Relaxed crystal structures

YWO4 (P2/c), relaxed in r2SCAN:
{"group": "P2/c", "cell": {"a": 5.119, "b": 5.5, "c": 5.231, "beta": 97.59}, "sites": [["Y", "2e", 0, 0.2372, 0.25], ["W", "2f", 0.5, 0.6935, 0.25], ["O", "4g", 0.2436, 0.0888, 0.6141], ["O", "4g", 0.2698, 0.4333, 0.9922]]}

Y4MgW2O12 (C2/m), relaxed in r2SCAN:
{"group": "C2/m", "cell": {"a": 12.1, "b": 5.772, "c": 7.353, "beta": 108.24}, "sites": [["Y", "4i", 0.3192, 0, 0.1919], ["Y", "4i", 0.3003, 0, 0.6337], ["Mg", "2c", 0, 0, 0.5], ["W", "4g", 0, 0.2199, 0], ["O", "8j", 0.1622, 0.2579, 0.0812], ["O", "8j", 0.3489, 0.2498, 0.4286], ["O", "4i", 0.0001, 0, 0.2071], ["O", "4i", 0.5021, 0, 0.1802]]}

CaY4W2O12 (C2/m), relaxed in r2SCAN:
{"group": "C2/m", "cell": {"a": 12.284, "b": 5.78, "c": 7.559, "beta": 108.04}, "sites": [["Y", "4i", 0.3142, 0, 0.1842], ["Y", "4i", 0.3041, 0, 0.6319], ["Ca", "2c", 0, 0, 0.5], ["W", "4g", 0, 0.2212, 0], ["O", "8j", 0.1597, 0.2586, 0.0757], ["O", "8j", 0.3383, 0.2426, 0.4173], ["O", "4i", 0.0036, 0, 0.2001], ["O", "4i", 0.5011, 0, 0.1791]]}

YMgWO5 (Pbam), relaxed in r2SCAN:
{"group": "Pbam", "cell": {"a": 7.859, "b": 8.505, "c": 5.764}, "sites": [["Y", "4g", 0.1413, 0.1502, 0], ["W", "4f", 0, 0.5, 0.2746], ["Mg", "4h", 0.3999, 0.3573, 0.5], ["O", "4e", 0, 0, 0.2539], ["O", "4g", 0.1513, 0.427, 0], ["O", "4h", 0.1572, 0.399, 0.5], ["O", "8i", 0.3794, 0.1888, 0.2448]]}

YZnWO5 (Pbam), relaxed in r2SCAN:
{"group": "Pbam", "cell": {"a": 7.832, "b": 8.552, "c": 5.763}, "sites": [["Y", "4g", 0.1412, 0.1542, 0], ["W", "4f", 0, 0.5, 0.2744], ["Zn", "4h", 0.4021, 0.3609, 0.5], ["O", "4e", 0, 0, 0.2511], ["O", "4g", 0.1533, 0.4294, 0], ["O", "4h", 0.1593, 0.4037, 0.5], ["O", "8i", 0.3826, 0.1902, 0.2424]]}

YAlWO5 (Pbam), relaxed in r2SCAN:
{"group": "Pbam", "cell": {"a": 7.724, "b": 8.527, "c": 5.521}, "sites": [["Y", "4g", 0.1428, 0.1669, 0], ["W", "4f", 0, 0.5, 0.2835], ["Al", "4h", 0.4019, 0.3616, 0.5], ["O", "4e", 0, 0, 0.2758], ["O", "4g", 0.1675, 0.4413, 0], ["O", "4h", 0.1829, 0.4132, 0.5], ["O", "8i", 0.402, 0.2138, 0.2533]]}

LiY9W4O24 (P-1), relaxed in r2SCAN:
{"group": "P-1", "cell": {"a": 6.775, "b": 11.576, "c": 7.492, "alpha": 90.08, "beta": 106.25, "gamma": 115.2}, "sites": [["Y", "2i", 0.6299, 0.1598, 0.1854], ["Y", "2i", 0.6313, 0.6554, 0.1841], ["Y", "2i", 0.6064, 0.1536, 0.6337], ["Y", "2i", 0.6055, 0.6486, 0.6323], ["Y", "1b", 0, 0, 0.5], ["Li", "1g", 0, 0.5, 0.5], ["W", "2i", -0.0012, 0.1115, -0.0014], ["W", "2i", 0.0013, 0.6094, 0.0013], ["O", "2i", 0.3174, 0.2071, 0.0716], ["O", "2i", 0.3227, 0.9539, 0.0812], ["O", "2i", 0.3226, 0.7107, 0.0801], ["O", "2i", 0.3177, 0.4481, 0.0731], ["O", "2i", 0.303, 0.2004, 0.581], ["O", "2i", 0.3086, 0.9525, 0.5753], ["O", "2i", 0.3389, 0.7174, 0.5822], ["O", "2i", 0.3301, 0.4506, 0.5857], ["O", "2i", 0.0064, 0.0033, 0.2026], ["O", "2i", 0.0053, 0.5004, 0.2028], ["O", "2i", 0.0003, 0.2488, 0.1772], ["O", "2i", 0.0057, 0.7528, 0.1815]]}

CaLa2Y2W2O12 (C2/m), relaxed in r2SCAN:
{"group": "C2/m", "cell": {"a": 12.675, "b": 5.844, "c": 7.779, "beta": 109.97}, "sites": [["La", "4i", 0.3193, 0, 0.1926], ["Y", "4i", 0.303, 0, 0.6327], ["Ca", "2c", 0, 0, 0.5], ["W", "4g", 0, 0.2206, 0], ["O", "8j", 0.1565, 0.2604, 0.0871], ["O", "8j", 0.3411, 0.2479, 0.4341], ["O", "4i", -0.0047, 0, 0.1919], ["O", "4i", 0.5051, 0, 0.1738]]}

Y5NbWO12 (C2), relaxed in r2SCAN:
{"group": "C2", "cell": {"a": 12.222, "b": 5.801, "c": 7.515, "beta": 108.01}, "sites": [["Y", "4c", 0.3132, -0.0039, 0.1788], ["Y", "4c", 0.3054, 0, 0.6376], ["Y", "2b", 0, 0, 0.5], ["W", "2a", 0, 0.2255, 0], ["Nb", "2a", 0, 0.7796, 0], ["O", "4c", 0.1615, 0.2564, 0.083], ["O", "4c", 0.1664, 0.7331, 0.0835], ["O", "4c", 0.3447, 0.2467, 0.4233], ["O", "4c", 0.345, 0.7511, 0.4262], ["O", "4c", -0.0007, 0.0084, 0.2036], ["O", "4c", 0.4998, 0.9938, 0.1851]]}

Y5TaWO12 (C2), relaxed in r2SCAN:
{"group": "C2", "cell": {"a": 12.234, "b": 5.798, "c": 7.514, "beta": 107.98}, "sites": [["Y", "4c", 0.3128, -0.003, 0.1786], ["Y", "4c", 0.305, 0.0012, 0.6374], ["Y", "2b", 0, 0.0007, 0.5], ["W", "2a", 0, 0.2261, 0], ["Ta", "2a", 0, 0.778, 0], ["O", "4c", 0.1611, 0.2566, 0.0829], ["O", "4c", 0.1668, 0.7339, 0.0838], ["O", "4c", 0.3442, 0.2474, 0.4231], ["O", "4c", 0.3454, 0.7518, 0.4265], ["O", "4c", -0.0007, 0.0017, 0.2037], ["O", "4c", 0.4998, 0.9973, 0.1846]]}

La2Y3TaWO12 (C2), relaxed in r2SCAN:
{"group": "C2", "cell": {"a": 12.561, "b": 5.892, "c": 7.683, "beta": 109.3}, "sites": [["La", "4c", 0.3166, -0.003, 0.1854], ["Y", "4c", 0.3042, 0.0014, 0.6374], ["Y", "2b", 0, 0.0007, 0.5], ["W", "2a", 0, 0.2253, 0], ["Ta", "2a", 0, 0.7799, 0], ["O", "4c", 0.1579, 0.2593, 0.0926], ["O", "4c", 0.1634, 0.7318, 0.094], ["O", "4c", 0.3471, 0.2542, 0.4394], ["O", "4c", 0.3482, 0.7452, 0.4422], ["O", "4c", -0.0103, 0.0011, 0.1959], ["O", "4c", 0.504, 0.9972, 0.179]]}

Y5TaWO12 (C2), relaxed in HSE06:
{"group": "C2", "cell": {"a": 12.212, "b": 5.791, "c": 7.497, "beta": 107.97}, "sites": [["Y", "4c", 0.3126, -0.003, 0.1787], ["Y", "4c", 0.3049, 0.0013, 0.6373], ["Y", "2b", 0, 0.0011, 0.5], ["W", "2a", 0, 0.2266, 0], ["Ta", "2a", 0, 0.7781, 0], ["O", "4c", 0.1608, 0.2561, 0.0829], ["O", "4c", 0.1667, 0.7338, 0.084], ["O", "4c", 0.344, 0.2475, 0.423], ["O", "4c", 0.3454, 0.7519, 0.4264], ["O", "4c", -0.0008, 0.0004, 0.2028], ["O", "4c", 0.4996, 0.9978, 0.1838]]}

Y5TaWO12 (P-1), relaxed in r2SCAN:
{"group": "P-1", "cell": {"a": 6.771, "b": 11.601, "c": 7.512, "alpha": 89.99, "beta": 106.2, "gamma": 115.37}, "sites": [["Y", "2i", 0.6268, 0.4056, 0.1809], ["Y", "2i", 0.3756, 0.0928, 0.8239], ["Y", "2i", 0.6119, 0.4026, 0.6357], ["Y", "2i", 0.3917, 0.0975, 0.3608], ["Y", "2i", 0.0019, 0.2486, 0.5006], ["W", "2i", 0.0018, 0.3639, 0], ["Ta", "2i", 0.0018, 0.1398, -0.0001], ["O", "2i", 0.3246, 0.463, 0.081], ["O", "2i", 0.6803, 0.3006, 0.9172], ["O", "2i", 0.336, 0.2031, 0.0836], ["O", "2i", 0.6689, 0.0375, 0.9144], ["O", "2i", 0.6866, 0.5454, 0.4229], ["O", "2i", 0.6933, 0.2994, 0.4262], ["O", "2i", 0.3074, 0.9528, 0.5735], ["O", "2i", 0.3139, 0.2024, 0.5767], ["O", "2i", 0.0035, 0.2532, 0.2044], ["O", "2i", 0.0058, 0.2539, 0.797], ["O", "2i", -0.0005, 0.4993, 0.1854], ["O", "2i", 0.0003, -0.0004, 0.8165]]}

Y5TaWO12 (P-1), relaxed in r2SCAN:
{"group": "P-1", "cell": {"a": 6.844, "b": 11.595, "c": 7.419, "alpha": 90.01, "beta": 105.9, "gamma": 115.06}, "sites": [["Y", "2i", 0.6204, 0.1518, 0.1737], ["Y", "2i", 0.6159, 0.6573, 0.1735], ["Y", "2i", 0.6057, 0.1489, 0.6389], ["Y", "2i", 0.5992, 0.6524, 0.6374], ["Y", "1b", 0, 0, 0.5], ["Y", "1g", 0, 0.5, 0.5], ["W", "2i", 0.0022, 0.1027, 0.0004], ["Ta", "2i", -0.0032, 0.6283, -0.0015], ["O", "2i", 0.3326, 0.21, 0.0862], ["O", "2i", 0.3278, 0.9535, 0.0845], ["O", "2i", 0.3265, 0.715, 0.0833], ["O", "2i", 0.3322, 0.4506, 0.0852], ["O", "2i", 0.3147, 0.2041, 0.5751], ["O", "2i", 0.3098, 0.9517, 0.5739], ["O", "2i", 0.3016, 0.7011, 0.5724], ["O", "2i", 0.3063, 0.4512, 0.5734], ["O", "2i", -0.005, -0.0013, 0.2103], ["O", "2i", -0.001, 0.4998, 0.181], ["O", "2i", 0.0032, 0.2485, 0.1877], ["O", "2i", -0.0044, 0.7511, 0.1861]]}

Y5TaWO12 (P-1), relaxed in r2SCAN:
{"group": "P-1", "cell": {"a": 6.862, "b": 11.579, "c": 7.323, "alpha": 90, "beta": 105.59, "gamma": 114.98}, "sites": [["Y", "2i", 0.6091, 0.4026, 0.1707], ["Y", "2i", 0.3815, 0.0958, 0.8273], ["Y", "2i", 0.5962, 0.3982, 0.6356], ["Y", "2i", 0.3932, 0.0974, 0.3613], ["Y", "2i", -0.003, 0.255, 0.4995], ["W", "2i", -0.0008, 0.3957, 0], ["Ta", "2i", -0.0013, 0.1391, -0.0001], ["O", "2i", 0.3277, 0.4644, 0.0834], ["O", "2i", 0.67, 0.2994, 0.9158], ["O", "2i", 0.3251, 0.1999, 0.0824], ["O", "2i", 0.6719, 0.0372, 0.9167], ["O", "2i", 0.6898, 0.5472, 0.4252], ["O", "2i", 0.6837, 0.2953, 0.4235], ["O", "2i", 0.3072, 0.951, 0.5746], ["O", "2i", 0.301, 0.2002, 0.573], ["O", "2i", -0.0015, 0.2553, 0.1884], ["O", "2i", -0.0004, 0.2556, 0.8116], ["O", "2i", -0.0003, 0.5001, 0.2226], ["O", "2i", 0.0013, 0.0004, 0.8182]]}
